Relaxed structures from a DFT study of GaMe3 adsorbed on aminated monoclinic HfO2(001), with 3.8 bridging NH2 and 3.8 bridging OH per nm²

They can include metastable forms and reference structures, such as a clean host or a free molecule. Learned potentials proposed many of the starting structures, and made any amorphous part.

A slab (C3GaH33Hf32N8O64), relaxed in r2SCAN+rVV10 with the first 40 atoms held:
141
Lattice="10.179 0 0 0 10.3684 0 0 0 33" pbc="T T F"
H 4.284 1.05 5.001
H 9.373 1.047 5
H 4.287 6.232 5
H 9.374 6.232 5.001
H 3.098 2.048 5.49
H 8.188 2.046 5.488
H 3.101 7.231 5.486
H 8.187 7.23 5.488
N 3.767 1.36 5.815
N 8.857 1.359 5.814
N 3.769 6.543 5.813
N 8.856 6.543 5.814
O 4.429 3.962 6.258
O 9.518 3.962 6.258
O 4.428 9.146 6.258
O 9.518 9.146 6.258
H 0.518 0.019 6.366
H 5.608 0.019 6.365
H 0.519 5.203 6.365
H 5.607 5.203 6.369
O 1.145 0.739 6.639
O 6.234 0.739 6.64
O 1.146 5.925 6.638
O 6.234 5.923 6.642
Hf 2.993 4.974 7.156
Hf 8.082 4.974 7.157
Hf 2.992 10.159 7.157
Hf 8.082 10.158 7.157
Hf 5.071 2.413 7.383
Hf 10.161 2.412 7.382
Hf 5.071 7.597 7.383
Hf 10.16 7.596 7.383
O 1.775 3.385 7.637
O 6.864 3.384 7.637
O 1.775 8.568 7.637
O 6.864 8.569 7.637
O 3.574 1.24 8.471
O 8.664 1.239 8.471
O 3.574 6.424 8.47
O 8.663 6.423 8.471
O 4.039 3.899 8.773
O 9.129 3.897 8.773
O 4.039 9.081 8.772
O 9.128 9.081 8.773
O 0.781 1.691 9.328
O 5.871 1.692 9.33
O 0.782 6.875 9.33
O 5.868 6.878 9.333
Hf 2.464 2.778 9.656
Hf 7.554 2.777 9.656
Hf 2.466 7.958 9.657
Hf 7.554 7.959 9.656
Hf 4.699 0.22 10.107
Hf 9.786 0.222 10.108
Hf 4.697 5.407 10.114
Hf 9.789 5.405 10.111
O 1.325 4.306 10.368
O 6.411 4.306 10.363
O 1.32 9.482 10.364
O 6.412 9.485 10.367
O 3.13 1.331 11.039
O 8.216 1.332 11.046
O 8.218 6.518 11.047
O 3.122 6.516 11.064
O 3.625 3.84 11.325
O 8.715 3.839 11.326
O 3.627 9.016 11.323
O 8.714 9.022 11.33
O 0.338 0.861 12.01
O 5.426 0.861 12.015
O 0.337 6.049 12.023
O 5.423 6.046 12.025
Hf 2.058 4.952 12.273
Hf 7.15 4.951 12.266
Hf 2.06 10.135 12.255
Hf 7.144 10.129 12.269
Hf 4.299 2.409 12.711
Hf 9.378 2.398 12.715
Hf 4.282 7.584 12.733
Hf 9.372 7.586 12.721
O 0.911 3.446 13.006
O 6 3.455 13.015
O 0.892 8.649 13.034
O 5.977 8.642 13.031
O 2.719 1.284 13.592
O 7.798 1.274 13.607
O 7.797 6.461 13.61
O 2.689 6.464 13.664
O 8.286 3.94 13.895
O 3.208 3.96 13.89
O 3.183 9.131 13.875
O 8.274 9.121 13.899
O 4.967 1.834 14.746
O 10.053 1.812 14.736
O 4.941 7.013 14.774
O 10.047 7.011 14.762
Hf 1.687 2.74 14.958
Hf 6.78 2.757 14.98
Hf 6.765 7.943 14.996
Hf 1.666 7.964 14.974
Hf 3.762 0.219 15.2
Hf 8.842 0.21 15.225
Hf 8.839 5.398 15.224
Hf 3.751 5.388 15.253
O 0.526 4.43 15.626
O 5.617 4.464 15.649
O 0.539 9.649 15.664
O 5.627 9.651 15.674
H 1.126 5.128 15.989
H 6.234 5.183 15.961
H 1.163 10.364 15.975
H 6.247 10.366 15.982
O 2.315 1.204 16.114
O 7.413 1.23 16.134
O 7.396 6.405 16.131
O 2.256 6.391 16.221
N 2.999 3.78 16.512
N 3.017 8.996 16.491
N 8.068 3.832 16.557
N 8.074 9.004 16.555
H 3.693 3.091 16.78
H 3.73 8.335 16.779
H 8.726 3.139 16.894
H 8.733 8.307 16.885
H 2.533 9.273 17.336
H 2.487 4.004 17.36
H 7.55 4.153 17.368
H 7.563 9.315 17.374
H 4.706 5.752 17.965
H 0.519 8.467 17.951
H 0.411 4.517 18.267
Ga 2.201 6.467 18.318
H 4.654 7.451 18.45
C 4.176 6.478 18.596
C 1.093 8.056 18.785
C 1.215 4.839 18.936
H 1.825 3.962 19.172
H 1.68 8.879 19.204
H 4.397 6.174 19.624
H 0.373 7.758 19.552
H 0.738 5.141 19.873

A slab (C3GaH33Hf32N8O64), relaxed in r2SCAN+rVV10 with the first 40 atoms held:
141
Lattice="10.179 0 0 0 10.3684 0 0 0 33" pbc="T T F"
H 4.284 1.05 5.001
H 9.373 1.047 5
H 4.287 6.232 5
H 9.374 6.232 5.001
H 3.098 2.048 5.49
H 8.188 2.046 5.488
H 3.101 7.231 5.486
H 8.187 7.23 5.488
N 3.767 1.36 5.815
N 8.857 1.359 5.814
N 3.769 6.543 5.813
N 8.856 6.543 5.814
O 4.429 3.962 6.258
O 9.518 3.962 6.258
O 4.428 9.146 6.258
O 9.518 9.146 6.258
H 0.518 0.019 6.366
H 5.608 0.019 6.365
H 0.519 5.203 6.365
H 5.607 5.203 6.369
O 1.145 0.739 6.639
O 6.234 0.739 6.64
O 1.146 5.925 6.638
O 6.234 5.923 6.642
Hf 2.993 4.974 7.156
Hf 8.082 4.974 7.157
Hf 2.992 10.159 7.157
Hf 8.082 10.158 7.157
Hf 5.071 2.413 7.383
Hf 10.161 2.412 7.382
Hf 5.071 7.597 7.383
Hf 10.16 7.596 7.383
O 1.775 3.385 7.637
O 6.864 3.384 7.637
O 1.775 8.568 7.637
O 6.864 8.569 7.637
O 3.574 1.24 8.471
O 8.664 1.239 8.471
O 3.574 6.424 8.47
O 8.663 6.423 8.471
O 4.039 3.897 8.771
O 9.128 3.896 8.773
O 4.039 9.084 8.774
O 9.129 9.082 8.773
O 0.783 1.691 9.33
O 5.869 1.692 9.332
O 0.78 6.875 9.329
O 5.871 6.877 9.33
Hf 2.466 2.774 9.657
Hf 7.554 2.775 9.656
Hf 2.463 7.962 9.656
Hf 7.554 7.962 9.657
Hf 4.697 0.222 10.114
Hf 9.789 0.222 10.111
Hf 4.699 5.405 10.106
Hf 9.785 5.406 10.108
O 1.32 4.298 10.364
O 6.412 4.3 10.366
O 1.325 9.491 10.367
O 6.411 9.49 10.364
O 8.218 1.333 11.047
O 3.129 6.515 11.039
O 8.216 6.516 11.046
O 3.122 1.332 11.064
O 3.627 3.832 11.323
O 8.713 3.837 11.33
O 3.625 9.024 11.326
O 8.715 9.023 11.326
O 0.337 0.865 12.023
O 5.423 0.862 12.025
O 0.338 6.045 12.009
O 5.426 6.045 12.015
Hf 7.144 4.945 12.269
Hf 2.06 4.952 12.255
Hf 2.058 10.136 12.274
Hf 7.149 10.134 12.267
Hf 4.281 2.399 12.733
Hf 9.371 2.401 12.722
Hf 4.299 7.593 12.711
Hf 9.378 7.581 12.715
O 0.89 3.467 13.034
O 5.976 3.458 13.031
O 0.913 8.627 13.003
O 6 8.639 13.016
O 7.796 1.276 13.611
O 2.72 6.468 13.592
O 7.798 6.458 13.607
O 2.689 1.28 13.662
O 3.182 3.947 13.875
O 8.273 3.937 13.899
O 3.208 9.144 13.893
O 8.286 9.124 13.895
O 4.967 7.016 14.746
O 10.056 6.991 14.733
O 4.94 1.828 14.775
O 10.044 1.828 14.761
Hf 1.663 2.783 14.973
Hf 6.766 2.758 14.994
Hf 1.688 7.922 14.957
Hf 6.779 7.941 14.981
Hf 8.836 0.214 15.226
Hf 3.764 5.401 15.201
Hf 8.843 5.394 15.225
Hf 3.746 0.206 15.255
O 0.522 9.607 15.616
O 0.539 4.462 15.675
O 5.629 4.465 15.675
O 5.61 9.646 15.651
H 1.164 5.179 15.981
H 6.249 5.18 15.982
H 1.112 10.302 15.995
H 6.224 10.361 15.97
O 7.393 1.222 16.132
O 2.317 6.387 16.115
O 7.413 6.412 16.133
O 2.243 1.213 16.212
N 3.024 3.809 16.496
N 2.993 8.968 16.518
N 8.078 3.818 16.555
N 8.059 9.015 16.555
H 3.736 3.151 16.794
H 3.693 8.286 16.788
H 8.739 3.123 16.882
H 8.728 8.334 16.897
H 2.533 4.091 17.335
H 7.566 4.126 17.374
H 2.48 9.194 17.364
H 7.543 9.339 17.365
H 4.706 1.36 17.78
H 0.575 3.375 18.096
Ga 2.122 1.249 18.294
H 10.023 0.029 18.36
H 1.033 9.112 18.531
C 4.078 1.025 18.62
C 0.834 10.16 18.765
H 4.351 10.355 18.821
C 1.21 2.925 18.866
H 1.891 3.701 19.226
H 4.404 1.621 19.477
H 0.554 2.667 19.702
H 0.737 10.223 19.855

A slab (C3GaH33Hf32N8O64), relaxed in r2SCAN+rVV10 with the first 40 atoms held:
141
Lattice="10.179 0 0 0 10.3684 0 0 0 33" pbc="T T F"
H 4.284 1.05 5.001
H 9.373 1.047 5
H 4.287 6.232 5
H 9.374 6.232 5.001
H 3.098 2.048 5.49
H 8.188 2.046 5.488
H 3.101 7.231 5.486
H 8.187 7.23 5.488
N 3.767 1.36 5.815
N 8.857 1.359 5.814
N 3.769 6.543 5.813
N 8.856 6.543 5.814
O 4.429 3.962 6.258
O 9.518 3.962 6.258
O 4.428 9.146 6.258
O 9.518 9.146 6.258
H 0.518 0.019 6.366
H 5.608 0.019 6.365
H 0.519 5.203 6.365
H 5.607 5.203 6.369
O 1.145 0.739 6.639
O 6.234 0.739 6.64
O 1.146 5.925 6.638
O 6.234 5.923 6.642
Hf 2.993 4.974 7.156
Hf 8.082 4.974 7.157
Hf 2.992 10.159 7.157
Hf 8.082 10.158 7.157
Hf 5.071 2.413 7.383
Hf 10.161 2.412 7.382
Hf 5.071 7.597 7.383
Hf 10.16 7.596 7.383
O 1.775 3.385 7.637
O 6.864 3.384 7.637
O 1.775 8.568 7.637
O 6.864 8.569 7.637
O 3.574 1.24 8.471
O 8.664 1.239 8.471
O 3.574 6.424 8.47
O 8.663 6.423 8.471
O 4.039 3.899 8.773
O 9.129 3.897 8.773
O 4.038 9.081 8.772
O 9.127 9.08 8.773
O 0.781 1.691 9.329
O 5.871 1.692 9.33
O 0.782 6.875 9.33
O 5.868 6.877 9.332
Hf 2.464 2.778 9.656
Hf 7.553 2.777 9.656
Hf 2.466 7.958 9.657
Hf 7.553 7.959 9.656
Hf 4.699 0.22 10.107
Hf 9.785 0.222 10.108
Hf 4.696 5.407 10.114
Hf 9.789 5.405 10.111
O 1.324 4.307 10.367
O 6.41 4.305 10.364
O 1.32 9.482 10.364
O 6.411 9.484 10.367
O 3.129 1.331 11.039
O 8.215 1.332 11.046
O 8.218 6.518 11.047
O 3.121 6.516 11.064
O 3.625 3.84 11.325
O 8.714 3.839 11.326
O 3.626 9.016 11.324
O 8.713 9.022 11.33
O 0.336 0.86 12.01
O 5.426 0.862 12.015
O 0.336 6.048 12.024
O 5.422 6.047 12.024
Hf 2.057 4.952 12.273
Hf 7.149 4.95 12.267
Hf 2.059 10.134 12.256
Hf 7.143 10.129 12.27
Hf 4.297 2.409 12.712
Hf 9.376 2.397 12.715
Hf 4.281 7.583 12.734
Hf 9.371 7.586 12.722
O 0.91 3.443 13.003
O 5.997 3.458 13.018
O 0.893 8.647 13.034
O 5.975 8.642 13.032
O 2.718 1.283 13.592
O 7.796 1.274 13.608
O 7.797 6.461 13.611
O 2.688 6.462 13.664
O 8.284 3.94 13.895
O 3.206 3.958 13.889
O 3.182 9.13 13.877
O 8.273 9.121 13.899
O 4.964 1.834 14.748
O 10.05 1.813 14.735
O 4.941 7.01 14.773
O 10.047 7.011 14.764
Hf 1.685 2.739 14.957
Hf 6.777 2.758 14.982
Hf 6.764 7.942 14.996
Hf 1.665 7.963 14.977
Hf 3.76 0.218 15.202
Hf 8.84 0.211 15.225
Hf 8.837 5.399 15.224
Hf 3.749 5.386 15.253
O 0.525 4.431 15.62
O 5.614 4.463 15.658
O 0.537 9.649 15.661
O 5.624 9.65 15.676
H 1.123 5.127 15.988
H 6.229 5.182 15.97
H 1.161 10.366 15.97
H 6.244 10.365 15.982
O 2.311 1.203 16.113
O 7.41 1.23 16.134
O 7.395 6.406 16.131
O 2.26 6.392 16.223
N 2.993 3.779 16.512
N 3.014 8.998 16.495
N 8.069 3.831 16.557
N 8.072 9.005 16.555
H 3.685 3.089 16.783
H 3.724 8.335 16.785
H 8.728 3.137 16.889
H 8.73 8.308 16.885
H 2.526 9.276 17.338
H 2.478 4.003 17.358
H 7.555 4.15 17.371
H 7.559 9.315 17.372
H 0.524 8.471 17.956
H 0.365 4.535 18.238
H 4.629 5.546 18.16
Ga 2.186 6.455 18.324
H 4.694 7.312 18.272
C 4.156 6.424 18.617
C 1.095 8.056 18.791
C 1.168 4.836 18.917
H 1.761 3.946 19.147
H 1.691 8.873 19.208
H 0.373 7.764 19.557
H 4.361 6.344 19.689
H 0.688 5.135 19.854

A slab (C3GaH33Hf32N8O64), relaxed in r2SCAN+rVV10 with the first 40 atoms held:
141
Lattice="10.179 0 0 0 10.3684 0 0 0 33" pbc="T T F"
H 4.284 1.05 5.001
H 9.373 1.047 5
H 4.287 6.232 5
H 9.374 6.232 5.001
H 3.098 2.048 5.49
H 8.188 2.046 5.488
H 3.101 7.231 5.486
H 8.187 7.23 5.488
N 3.767 1.36 5.815
N 8.857 1.359 5.814
N 3.769 6.543 5.813
N 8.856 6.543 5.814
O 4.429 3.962 6.258
O 9.518 3.962 6.258
O 4.428 9.146 6.258
O 9.518 9.146 6.258
H 0.518 0.019 6.366
H 5.608 0.019 6.365
H 0.519 5.203 6.365
H 5.607 5.203 6.369
O 1.145 0.739 6.639
O 6.234 0.739 6.64
O 1.146 5.925 6.638
O 6.234 5.923 6.642
Hf 2.993 4.974 7.156
Hf 8.082 4.974 7.157
Hf 2.992 10.159 7.157
Hf 8.082 10.158 7.157
Hf 5.071 2.413 7.383
Hf 10.161 2.412 7.382
Hf 5.071 7.597 7.383
Hf 10.16 7.596 7.383
O 1.775 3.385 7.637
O 6.864 3.384 7.637
O 1.775 8.568 7.637
O 6.864 8.569 7.637
O 3.574 1.24 8.471
O 8.664 1.239 8.471
O 3.574 6.424 8.47
O 8.663 6.423 8.471
O 4.038 3.897 8.773
O 9.128 3.896 8.771
O 4.039 9.082 8.773
O 9.129 9.083 8.774
O 0.78 1.692 9.331
O 5.872 1.692 9.331
O 0.781 6.875 9.329
O 5.87 6.877 9.33
Hf 2.464 2.775 9.656
Hf 7.556 2.774 9.657
Hf 2.464 7.961 9.656
Hf 7.553 7.962 9.656
Hf 4.7 0.222 10.111
Hf 9.787 0.223 10.114
Hf 4.696 5.407 10.108
Hf 9.788 5.404 10.107
O 1.322 4.3 10.367
O 6.41 4.298 10.364
O 1.321 9.489 10.364
O 6.415 9.491 10.367
O 3.129 1.333 11.046
O 3.126 6.516 11.045
O 8.218 6.515 11.04
O 8.211 1.332 11.064
O 3.624 3.837 11.329
O 8.716 3.832 11.324
O 3.626 9.023 11.326
O 8.714 9.023 11.326
O 0.334 0.863 12.023
O 5.426 0.864 12.023
O 0.337 6.047 12.014
O 5.427 6.045 12.01
Hf 2.054 4.945 12.269
Hf 7.149 4.952 12.256
Hf 2.059 10.134 12.266
Hf 7.148 10.136 12.274
Hf 4.282 2.401 12.721
Hf 9.371 2.399 12.733
Hf 4.288 7.582 12.715
Hf 9.387 7.593 12.712
O 0.887 3.459 13.031
O 5.981 3.465 13.034
O 0.909 8.641 13.017
O 6.002 8.628 13.005
O 2.707 1.277 13.61
O 2.708 6.458 13.607
O 7.808 6.468 13.593
O 7.778 1.28 13.663
O 3.184 3.937 13.898
O 8.271 3.947 13.877
O 3.195 9.124 13.895
O 8.297 9.145 13.892
O 4.964 6.995 14.734
O 10.056 7.016 14.747
O 4.955 1.828 14.761
O 10.03 1.827 14.771
Hf 1.675 2.759 14.993
Hf 6.753 2.78 14.975
Hf 1.689 7.941 14.981
Hf 6.776 7.925 14.959
Hf 3.747 0.215 15.224
Hf 3.753 5.395 15.224
Hf 8.851 5.402 15.202
Hf 8.839 0.204 15.255
O 5.611 9.612 15.622
O 0.537 4.466 15.673
O 5.629 4.465 15.665
O 0.524 9.645 15.654
H 1.156 5.18 15.982
H 6.253 5.184 15.973
H 6.211 10.315 15.979
H 1.139 10.361 15.971
O 2.303 1.222 16.13
O 2.323 6.414 16.133
O 7.404 6.39 16.116
O 7.33 1.202 16.213
N 8.109 3.809 16.498
N 8.085 8.97 16.519
N 2.985 3.819 16.553
N 2.977 9.017 16.558
H 8.823 3.155 16.799
H 8.778 8.283 16.793
H 3.644 3.123 16.883
H 3.638 8.325 16.893
H 7.617 4.093 17.337
H 2.472 4.129 17.372
H 7.564 9.193 17.361
H 2.458 9.334 17.369
H 9.859 1.36 17.643
H 5.62 3.297 17.98
Ga 7.283 1.266 18.302
H 5.423 9.756 18.272
C 9.267 1.248 18.563
C 6.211 2.873 18.796
C 6.257 10.031 18.923
H 9.595 0.313 19.025
H 6.833 9.125 19.128
H 9.592 2.065 19.214
H 6.822 3.685 19.202
H 5.508 2.584 19.581
H 5.817 10.337 19.878

A slab (C3GaH33Hf32N8O64), relaxed in r2SCAN+rVV10 with the first 40 atoms held:
141
Lattice="10.179 0 0 0 10.3684 0 0 0 33" pbc="T T F"
H 4.284 1.05 5.001
H 9.373 1.047 5
H 4.287 6.232 5
H 9.374 6.232 5.001
H 3.098 2.048 5.49
H 8.188 2.046 5.488
H 3.101 7.231 5.486
H 8.187 7.23 5.488
N 3.767 1.36 5.815
N 8.857 1.359 5.814
N 3.769 6.543 5.813
N 8.856 6.543 5.814
O 4.429 3.962 6.258
O 9.518 3.962 6.258
O 4.428 9.146 6.258
O 9.518 9.146 6.258
H 0.518 0.019 6.366
H 5.608 0.019 6.365
H 0.519 5.203 6.365
H 5.607 5.203 6.369
O 1.145 0.739 6.639
O 6.234 0.739 6.64
O 1.146 5.925 6.638
O 6.234 5.923 6.642
Hf 2.993 4.974 7.156
Hf 8.082 4.974 7.157
Hf 2.992 10.159 7.157
Hf 8.082 10.158 7.157
Hf 5.071 2.413 7.383
Hf 10.161 2.412 7.382
Hf 5.071 7.597 7.383
Hf 10.16 7.596 7.383
O 1.775 3.385 7.637
O 6.864 3.384 7.637
O 1.775 8.568 7.637
O 6.864 8.569 7.637
O 3.574 1.24 8.471
O 8.664 1.239 8.471
O 3.574 6.424 8.47
O 8.663 6.423 8.471
O 4.038 3.897 8.774
O 9.128 3.897 8.774
O 4.04 9.082 8.773
O 9.126 9.08 8.779
O 0.782 1.689 9.326
O 5.872 1.691 9.328
O 0.782 6.873 9.326
O 5.871 6.876 9.328
Hf 2.464 2.775 9.656
Hf 7.554 2.776 9.657
Hf 2.463 7.962 9.653
Hf 7.551 7.962 9.661
Hf 4.702 0.222 10.11
Hf 9.788 0.224 10.111
Hf 4.697 5.406 10.108
Hf 9.785 5.408 10.11
O 1.317 4.299 10.368
O 6.409 4.298 10.367
O 1.319 9.484 10.366
O 6.416 9.489 10.372
O 3.132 1.333 11.044
O 3.127 6.519 11.043
O 8.217 6.52 11.048
O 8.215 1.333 11.052
O 3.622 3.841 11.33
O 8.712 3.839 11.331
O 3.625 9.025 11.325
O 8.716 9.029 11.349
O 0.344 0.873 12.008
O 5.434 0.868 12.017
O 0.338 6.056 12.012
O 5.429 6.053 12.008
Hf 2.051 4.944 12.267
Hf 7.146 4.949 12.267
Hf 2.056 10.133 12.267
Hf 7.155 10.144 12.28
Hf 4.286 2.4 12.719
Hf 9.376 2.399 12.724
Hf 4.278 7.582 12.705
Hf 9.382 7.587 12.729
O 0.891 3.466 13.034
O 5.98 3.471 13.035
O 0.898 8.646 13.027
O 5.989 8.643 13.017
O 2.71 1.273 13.604
O 7.805 1.282 13.628
O 2.711 6.457 13.604
O 7.79 6.466 13.612
O 3.184 3.933 13.901
O 8.277 3.948 13.903
O 3.194 9.117 13.895
O 8.275 9.14 13.946
O 4.96 1.818 14.746
O 10.049 1.809 14.737
O 4.97 6.995 14.728
O 10.056 6.994 14.745
Hf 6.748 7.947 14.946
Hf 1.68 2.753 14.989
Hf 6.762 2.762 14.986
Hf 1.683 7.939 14.984
Hf 3.758 0.207 15.223
Hf 3.746 5.392 15.222
Hf 8.833 5.405 15.233
Hf 8.841 0.235 15.288
O 0.511 4.448 15.684
O 5.612 4.466 15.69
O 0.524 9.617 15.662
O 5.633 9.626 15.693
H 6.245 0 15.974
H 1.129 5.158 15.997
H 6.223 5.176 16.005
H 1.132 10.317 16.012
O 2.334 1.223 16.123
O 7.349 1.215 16.139
O 2.324 6.41 16.132
O 7.42 6.471 16.144
N 2.972 3.822 16.555
N 8.046 3.837 16.56
N 2.985 9.009 16.555
N 8.134 9.043 16.718
H 3.631 3.126 16.883
H 8.722 3.166 16.908
H 8.597 8.156 16.887
H 3.639 8.31 16.889
H 10.007 1.599 17.121
H 7.308 9.064 17.31
H 2.453 4.132 17.369
H 7.514 4.14 17.368
H 2.466 9.319 17.37
H 0.687 7.992 18.096
C 9.974 1.231 18.151
H 0.84 1.22 18.469
Ga 9.111 9.854 18.601
H 9.439 1.994 18.724
C 0.078 8.281 18.956
H 6.761 0.397 19.117
H 9.645 7.418 19.236
C 7.426 10.055 19.616
H 6.892 9.108 19.738
H 0.765 8.467 19.787
H 7.62 0.074 20.62
